Relaxed surfaces of Mn3Sn2Li3 (P4mm)

Miller indices refer to the conventional cell with roughly a = 4.5 Å, c = 6.8 Å. A slab's termination, or an adsorbate's site, needn't be the most stable one. Unless it was free, the lattice is the bulk crystal's, which may come from another functional.

A (001) slab (6 Li, 6 Mn and 4 Sn atoms, net moment 8.2 μB), relaxed in r2SCAN with the first 8 atoms held:
16
Lattice="4.4897 0 0 0 4.4897 0 0 0 26.2037" pbc="T T F"
Mn 2.245 2.245 10.454
Sn 0 0 10.638
Li 2.245 0 12.292
Li 0 2.245 12.292
Li 0 0 13.911
Sn 2.245 2.245 13.986
Mn 2.245 0 15.679
Mn 0 2.245 15.679
Li 0 0 6.884
Sn 2.245 2.245 7.273
Mn 2.245 0 8.92
Mn 0 2.245 8.92
Mn 2.245 2.245 17.13
Sn 0 0 17.441
Li 2.245 0 19.071
Li 0 2.245 19.071
